Relaxed structures: P4/mcc NbTe4(100) on F-43m GaN(110)

2 cells of NbTe4(100) on 6 of GaN(110), with [010] along [1-10]; the film is strained by −2.2% and −2.9% in the plane and +0.8% along its normal. The learned potential PET-MAD placed the film on the substrate, for up to three pairs of terminations. DFT then relaxed up to 6 Å on each side of the interface, with the rest of the substrate held and the rest of the film rigid, and the same atoms of each slab alone.

The interface (72 Ga, 72 N, 8 Nb and 32 Te atoms), relaxed in r2SCAN+rVV10:
184
Lattice="6.359 0 0 0 13.4896 0 0 0 44.8" pbc="T T F"
N 0.003 3.362 7.027
N 3.182 3.362 7.027
N 0.003 7.858 7.027
N 3.182 7.858 7.027
N 0.003 12.355 7.027
N 3.182 12.355 7.027
Ga 1.592 2.466 7.255
Ga 4.771 2.466 7.255
Ga 1.592 6.962 7.255
Ga 4.771 6.962 7.255
Ga 1.592 11.459 7.255
Ga 4.771 11.459 7.255
Ga 0.002 0.015 8.585
Ga 3.182 0.015 8.585
N 1.591 1.116 8.625
N 4.771 1.116 8.625
Ga 0.002 4.512 8.585
Ga 3.182 4.512 8.585
N 1.591 5.612 8.625
N 4.771 5.612 8.625
Ga 0.002 9.008 8.585
Ga 3.182 9.008 8.585
N 1.591 10.109 8.625
N 4.771 10.109 8.625
Ga 1.591 2.258 10.237
Ga 4.77 2.258 10.237
N 0.001 3.382 10.21
N 3.18 3.382 10.21
Ga 1.591 6.754 10.237
Ga 4.77 6.754 10.237
N 0.001 7.878 10.21
N 3.18 7.878 10.21
Ga 1.591 11.251 10.237
Ga 4.77 11.251 10.237
N 0.001 12.375 10.21
N 3.18 12.375 10.21
Ga 0 0 11.803
Ga 3.179 0 11.803
N 1.59 1.124 11.803
N 4.769 1.124 11.803
Ga 0 4.497 11.803
Ga 3.179 4.497 11.803
N 1.59 5.621 11.803
N 4.769 5.621 11.803
Ga 0 8.993 11.803
Ga 3.179 8.993 11.803
N 1.59 10.117 11.803
N 4.769 10.117 11.803
Ga 1.59 2.248 13.392
Ga 4.769 2.248 13.392
N 0 3.372 13.392
N 3.179 3.372 13.392
Ga 1.59 6.745 13.392
Ga 4.769 6.745 13.392
N 0 7.869 13.392
N 3.179 7.869 13.392
Ga 1.59 11.241 13.392
Ga 4.769 11.241 13.392
N 0 12.365 13.392
N 3.179 12.365 13.392
Ga 0 0 14.982
Ga 3.179 0 14.982
N 1.59 1.124 14.982
N 4.769 1.124 14.982
Ga 0 4.497 14.982
Ga 3.179 4.497 14.982
N 1.59 5.621 14.982
N 4.769 5.621 14.982
Ga 0 8.993 14.982
Ga 3.179 8.993 14.982
N 1.59 10.117 14.982
N 4.769 10.117 14.982
Ga 1.59 2.248 16.572
Ga 4.769 2.248 16.572
N 0 3.372 16.572
N 3.179 3.372 16.572
Ga 1.59 6.745 16.572
Ga 4.769 6.745 16.572
N 0 7.869 16.572
N 3.179 7.869 16.572
Ga 1.59 11.241 16.572
Ga 4.769 11.241 16.572
N 0 12.365 16.572
N 3.179 12.365 16.572
Ga 0 0 18.162
Ga 3.179 0 18.162
N 1.59 1.124 18.162
N 4.769 1.124 18.162
Ga 0 4.497 18.162
Ga 3.179 4.497 18.162
N 1.59 5.621 18.162
N 4.769 5.621 18.162
Ga 0 8.993 18.162
Ga 3.179 8.993 18.162
N 1.59 10.117 18.162
N 4.769 10.117 18.162
Ga 1.588 6.735 19.748
N 0.001 7.864 19.748
N 3.181 7.858 19.742
Ga 4.771 11.249 19.747
Ga 1.591 11.25 19.735
N 0.003 12.365 19.745
Ga 4.772 2.248 19.759
Ga 1.59 2.251 19.755
N 3.183 3.374 19.751
N 6.358 3.377 19.757
Ga 4.773 6.736 19.75
N 3.18 12.367 19.752
Ga 0.001 0.025 21.32
Ga 3.183 0.021 21.334
N 1.593 1.14 21.339
N 4.772 1.134 21.346
Ga 3.188 4.496 21.333
N 1.592 5.623 21.331
N 4.772 5.638 21.347
Ga 3.195 8.998 21.294
Ga 6.349 8.997 21.318
N 1.594 10.096 21.315
N 4.771 10.122 21.33
Ga 6.355 4.493 21.353
Ga 1.588 11.273 22.838
N 3.199 3.365 22.946
Ga 1.588 6.765 22.931
N 0.01 7.89 22.934
N 3.179 7.888 22.925
Ga 4.778 11.255 22.948
N 0.008 12.336 22.886
N 3.176 12.337 22.915
Ga 4.775 2.22 23.013
Ga 1.59 2.275 22.977
N 6.347 3.368 22.962
Ga 4.784 6.754 22.968
Ga 3.193 4.728 24.309
Ga 3.241 9.183 24.305
Ga 0.052 0.077 24.402
Ga 3.137 0.116 24.419
Ga 0.01 4.664 24.416
N 4.774 0.998 24.507
N 1.586 1.144 24.489
N 4.781 5.642 24.535
N 1.604 5.655 24.46
Ga 6.314 9.063 24.456
N 1.587 10.115 24.514
N 4.786 10.134 24.54
Te 1.499 11.598 26.05
Te 6.069 7.714 26.891
Te 1.108 4.053 26.956
Te 5.88 0.816 27.346
Te 2.494 7.627 28.036
Te 4.661 4.21 28.127
Te 2.497 0.874 28.326
Te 4.879 10.982 28.327
Nb 0.426 5.857 29.089
Nb 0.393 2.642 29.34
Nb 0.413 9.049 29.295
Nb 0.414 12.899 29.498
Te 2.572 4.305 30.134
Te 4.607 7.492 30.104
Te 2.425 10.934 30.062
Te 4.593 0.98 30.378
Te 5.846 4.349 31.44
Te 1.337 7.506 31.42
Te 5.913 10.928 31.43
Te 1.382 0.988 31.573
Te 5.748 0.908 33.648
Te 1.456 4.277 33.647
Te 5.748 7.652 33.648
Te 1.456 11.022 33.647
Te 2.55 0.909 34.888
Te 4.657 4.28 34.887
Te 2.55 7.654 34.888
Te 4.657 11.025 34.887
Nb 0.423 2.598 35.784
Nb 0.423 5.97 35.781
Nb 0.423 9.342 35.784
Nb 0.423 12.715 35.781
Te 4.731 0.909 36.934
Te 2.473 4.28 36.937
Te 4.731 7.654 36.934
Te 2.473 11.025 36.937
Te 1.074 0.908 38.018
Te 6.131 4.281 38.018
Te 1.074 7.653 38.018
Te 6.131 11.026 38.018

The strained slab of P4/mcc NbTe4(100) alone (8 Nb and 32 Te atoms), relaxed in r2SCAN+rVV10:
40
Lattice="6.359 0 0 0 13.4896 0 0 0 24" pbc="T T F"
Te 6.131 1.165 6.554
Te 1.101 4.536 6.554
Te 6.131 7.909 6.554
Te 1.102 11.282 6.555
Te 2.497 1.166 7.646
Te 4.736 4.537 7.645
Te 2.497 7.91 7.646
Te 4.736 11.282 7.646
Nb 0.437 2.85 8.774
Nb 0.437 6.222 8.774
Nb 0.437 9.595 8.774
Nb 0.437 12.968 8.774
Te 4.646 1.165 9.681
Te 2.586 4.537 9.681
Te 4.646 7.909 9.681
Te 2.586 11.283 9.681
Te 1.413 1.165 10.93
Te 5.819 4.537 10.929
Te 1.413 7.909 10.93
Te 5.819 11.282 10.929
Te 5.762 1.159 13.05
Te 1.47 4.529 13.049
Te 5.762 7.904 13.05
Te 1.47 11.274 13.049
Te 2.564 1.161 14.29
Te 4.671 4.531 14.288
Te 2.564 7.905 14.29
Te 4.671 11.276 14.288
Nb 0.437 2.849 15.185
Nb 0.437 6.222 15.183
Nb 0.437 9.594 15.185
Nb 0.437 12.966 15.183
Te 4.745 1.161 16.336
Te 2.487 4.532 16.338
Te 4.745 7.905 16.336
Te 2.487 11.276 16.338
Te 1.087 1.159 17.42
Te 6.145 4.532 17.419
Te 1.087 7.904 17.42
Te 6.145 11.277 17.419
